Relaxed point defects in Lu6TeO12 (R-3)

Each is one defect in a periodic cell, named by the atoms that it adds and removes. Nearby atoms may have rearranged, and its site needn't be the most stable one. Unless it was free, the lattice is the bulk crystal's, which may come from another functional.

Mg in place of one Lu atom (Lu23MgO48Te4, charge +1), loosely relaxed in r2SCAN:
76
Lattice="-4.8083 -8.3281 0 4.8083 -8.3281 0 0 -5.5521 12.1739" pbc="T T T"
Lu 0.826 -13.188 0.188
Lu -2.227 -10.768 0.216
Lu 1.435 -9.322 0.21
O -1.208 -12.684 0.641
O 1.997 -11.356 0.619
O -0.752 -9.253 0.616
O -3.663 -7.091 0.979
O 0.557 -1.533 1.045
O 3.261 -7.966 1.076
O -1.038 -6.77 1.997
O -0.482 -4.014 2.015
O 1.728 -5.908 2.108
O 0.795 -12.978 2.442
O -1.95 -10.854 2.475
O 1.263 -9.487 2.46
Lu 2.265 -11.439 2.828
Lu -0.787 -9.001 2.839
Lu -1.355 -12.837 2.898
Lu 1.65 -14.886 3.061
Te 0.057 -5.549 3.059
Lu -3.958 -10.421 3.27
Lu 2.587 -8.01 3.29
O 3.612 -9.922 3.647
O -2.764 -8.557 3.728
O -0.477 -14.897 3.863
O 0.516 -7.126 4.063
O -1.587 -5.248 4.07
O 1.103 -4.311 4.085
O 0.551 -14.866 5.023
O -1.11 -12.302 5.084
O 1.625 -11.452 5.057
O -0.491 -9.56 5.055
O -4.052 -10.213 5.487
O 2.745 -8.083 5.472
Lu 3.388 -10.08 5.878
Lu -2.48 -8.873 5.918
Mg -1.079 -14.75 6.128
Te 0.012 -11.127 6.093
Lu 2.506 -13.448 6.272
Lu -3.379 -12.157 6.3
Lu 0.761 -7.654 6.281
O -1.406 -7.116 6.563
O -2.841 -14.172 6.69
O 4.004 -12.058 6.664
O -1.625 -10.733 7.1
O 1.069 -9.862 7.11
O 0.572 -12.597 7.173
O -1.087 -17.893 8.089
O 1.593 -16.984 8.082
O -0.525 -15.105 8.064
O 2.81 -13.611 8.497
O -3.597 -12.288 8.515
O 0.696 -7.389 8.49
Lu -2.587 -14.23 8.903
Lu 3.973 -11.77 8.91
Lu -1.467 -7.31 8.897
Te -0.015 -16.649 9.112
Lu 0.833 -13.192 9.349
Lu 1.384 -9.324 9.333
Lu -2.251 -10.772 9.35
O -1.224 -12.706 9.725
O 1.996 -11.344 9.747
O -0.797 -9.236 9.734
O -1.628 -16.318 10.137
O 1.08 -15.421 10.145
O 0.517 -18.199 10.154
O -0.518 -20.65 11.144
O -3.204 -14.229 11.127
O 3.695 -15.096 11.16
O 0.792 -12.942 11.589
O -1.983 -10.847 11.571
O 1.221 -9.505 11.575
Lu -1.401 -12.885 11.928
Lu -0.828 -8.999 11.947
Lu 2.263 -11.422 11.964
Te -4.795 -13.881 12.164

Mg in place of one Lu atom (Lu23MgO48Te4, atomic moments summing to 0.9 μB), loosely relaxed in r2SCAN:
76
Lattice="-4.8083 -8.3281 0 4.8083 -8.3281 0 0 -5.5521 12.1739" pbc="T T T"
Lu 0.829 -13.223 0.213
Lu -2.232 -10.774 0.21
Lu 1.414 -9.332 0.211
O -1.212 -12.696 0.619
O 1.984 -11.367 0.607
O -0.771 -9.252 0.602
O 3.206 -8.008 1.019
O -3.724 -7.101 1.038
O 0.533 -1.563 1.023
O -1.081 -6.787 1.998
O 1.609 -5.877 2.015
O -0.529 -3.995 2.013
O -1.985 -10.847 2.446
O 1.212 -9.514 2.442
O 0.765 -12.963 2.453
Lu 2.236 -11.442 2.831
Lu -0.832 -8.981 2.838
Lu -1.416 -12.882 2.884
Te -0.01 -5.56 3.032
Lu -3.982 -10.456 3.245
Lu 1.357 -14.888 3.297
Lu 2.565 -7.985 3.256
O 3.6 -9.925 3.644
O -0.794 -14.809 3.665
O -2.841 -8.588 3.659
O 0.512 -7.113 4.062
O -1.627 -5.241 4.065
O 1.079 -4.328 4.062
O 1.618 -11.417 5.049
O -1.086 -12.278 5.063
O -0.525 -9.513 5.067
O 1.117 -15.056 5.517
O -4.024 -10.219 5.491
O 2.808 -8.112 5.461
Mg -0.855 -14.745 5.87
Lu 3.391 -10.11 5.876
Lu -2.602 -8.644 5.884
Te 0.004 -11.087 6.091
Lu 2.5 -13.536 6.283
Lu -3.302 -12.16 6.264
Lu 0.833 -7.658 6.278
O -2.696 -14.182 6.626
O 4.048 -12.056 6.65
O -1.232 -7.13 6.661
O -1.605 -10.759 7.124
O 1.098 -9.829 7.097
O 0.603 -12.543 7.179
O -1.061 -17.902 8.081
O 1.632 -16.989 8.104
O -0.496 -15.107 8.073
O 2.84 -13.615 8.508
O -3.569 -12.317 8.48
O 0.776 -7.386 8.503
Lu -2.509 -14.238 8.859
Lu 4.003 -11.772 8.903
Lu -1.404 -7.317 8.903
Te 0.011 -16.648 9.109
Lu 0.84 -13.204 9.327
Lu -2.238 -10.769 9.327
Lu 1.418 -9.33 9.328
O -1.209 -12.695 9.725
O 2.018 -11.353 9.735
O -0.766 -9.251 9.721
O 0.526 -18.217 10.144
O -1.605 -16.338 10.141
O 1.096 -15.43 10.159
O -0.507 -20.649 11.137
O 3.733 -15.112 11.134
O -3.19 -14.207 11.133
O 0.78 -12.953 11.565
O -1.987 -10.844 11.56
O 1.219 -9.514 11.566
Lu -1.409 -12.877 11.946
Lu 2.252 -11.44 11.96
Lu -0.828 -8.995 11.951
Te -4.796 -13.882 12.166
